Relaxed crystal structures

BiInSe2 (C2/m), relaxed in r2SCAN+rVV10:
{"group": "C2/m", "cell": {"a": 17.454, "b": 4.116, "c": 6.714, "beta": 90.51}, "sites": [["Bi", "4i", 0.247, 0, 0.6695], ["In", "2a", 0, 0, 0], ["In", "2d", 0, 0.5, 0.5], ["Se", "4i", 0.0865, 0, 0.6612], ["Se", "4i", 0.4141, 0, 0.8302]]}

KFeSe2 (C2/c), relaxed in r2SCAN+rVV10:
{"group": "C2/c", "cell": {"a": 10.776, "b": 10.769, "c": 15.313, "beta": 100.28}, "sites": [["K", "8f", 0.464, 0.3121, 0.1117], ["K", "8f", 0.2843, 0.061, 0.3869], ["Fe", "8f", 0.1012, 0.1881, 0.1599], ["Fe", "8f", 0.1465, 0.4355, 0.3406], ["Se", "4e", 0, 0.0587, 0.25], ["Se", "4e", 0, 0.5645, 0.25], ["Se", "8f", 0.2043, 0.062, 0.0689], ["Se", "8f", 0.2531, 0.3116, 0.2505], ["Se", "8f", 0.047, 0.3119, 0.4387]]}

CsFeSe2 (C2/c), relaxed in r2SCAN+rVV10:
{"group": "C2/c", "cell": {"a": 10.952, "b": 10.955, "c": 16.71, "beta": 99.39}, "sites": [["Cs", "8f", 0.463, 0.313, 0.1044], ["Cs", "8f", 0.2862, 0.0615, 0.3973], ["Fe", "8f", 0.103, 0.1894, 0.1683], ["Fe", "8f", 0.1433, 0.4356, 0.3323], ["Se", "4e", 0, 0.0636, 0.25], ["Se", "4e", 0, 0.5611, 0.25], ["Se", "8f", 0.2094, 0.0629, 0.087], ["Se", "8f", 0.2489, 0.3122, 0.2507], ["Se", "8f", 0.0422, 0.3122, 0.4221]]}

LiFeSe2 (P3m1), relaxed in r2SCAN+rVV10:
{"group": "P3m1", "cell": {"a": 3.978, "c": 6.643}, "sites": [["Fe", "1b", "1/3", "2/3", 0], ["Se", "1b", "1/3", "2/3", 0.3402], ["Li", "1c", "2/3", "1/3", 0.4747], ["Se", "1c", "2/3", "1/3", 0.8677]]}

LiFeSe2 (P3m1), relaxed in r2SCANh:
{"group": "P3m1", "cell": {"a": 4.016, "c": 6.677}, "sites": [["Fe", "1b", "1/3", "2/3", 0], ["Se", "1b", "1/3", "2/3", 0.3383], ["Li", "1c", "2/3", "1/3", 0.4688], ["Se", "1c", "2/3", "1/3", 0.8654]]}

ZnCoSe2 (P-4m2), relaxed in r2SCAN+rVV10:
{"group": "P-4m2", "cell": {"a": 3.94, "c": 11.164}, "sites": [["Se", "1a", 0, 0, 0], ["Co", "2g", 0, 0.5, 0.1215], ["Se", "2f", 0.5, 0.5, 0.2435], ["Zn", "2g", 0, 0.5, 0.628], ["Se", "1d", 0, 0, 0.5]]}

NaFeSe2 (R3), relaxed in r2SCAN+rVV10:
{"group": "R3", "cell": {"a": 11.008, "c": 9.262}, "sites": [["Na", "9b", 0.2216, 0.0172, 0.5], ["Fe", "9b", 0.1956, 0.2167, 0.067], ["Se", "9b", 0.2197, 0.2529, 0.321], ["Se", "9b", 0.2094, 0.0217, -0.0124]]}

KCoSe2 (C2/c), relaxed in r2SCAN+rVV10:
{"group": "C2/c", "cell": {"a": 10.703, "b": 10.67, "c": 15.124, "beta": 100.32}, "sites": [["K", "8f", 0.4648, 0.3124, 0.1091], ["K", "8f", 0.2858, 0.061, 0.3901], ["Co", "8f", 0.1019, 0.1867, 0.1613], ["Co", "8f", 0.1472, 0.4361, 0.3386], ["Se", "4e", 0, 0.0616, 0.25], ["Se", "4e", 0, 0.5621, 0.25], ["Se", "8f", 0.2033, 0.06, 0.072], ["Se", "8f", 0.2503, 0.3112, 0.2499], ["Se", "8f", 0.0439, 0.3137, 0.4323]]}

CsFeSe2 (C2/c), relaxed in r2SCAN:
{"group": "C2/c", "cell": {"a": 11.1, "b": 11.102, "c": 16.811, "beta": 99.45}, "sites": [["Cs", "8f", 0.4635, 0.3127, 0.1053], ["Cs", "8f", 0.2863, 0.0615, 0.3974], ["Fe", "8f", 0.1027, 0.1895, 0.1685], ["Fe", "8f", 0.143, 0.4351, 0.3321], ["Se", "4e", 0, 0.066, 0.25], ["Se", "4e", 0, 0.5583, 0.25], ["Se", "8f", 0.2101, 0.0627, 0.0893], ["Se", "8f", 0.2463, 0.3121, 0.2506], ["Se", "8f", 0.0418, 0.312, 0.4208]]}
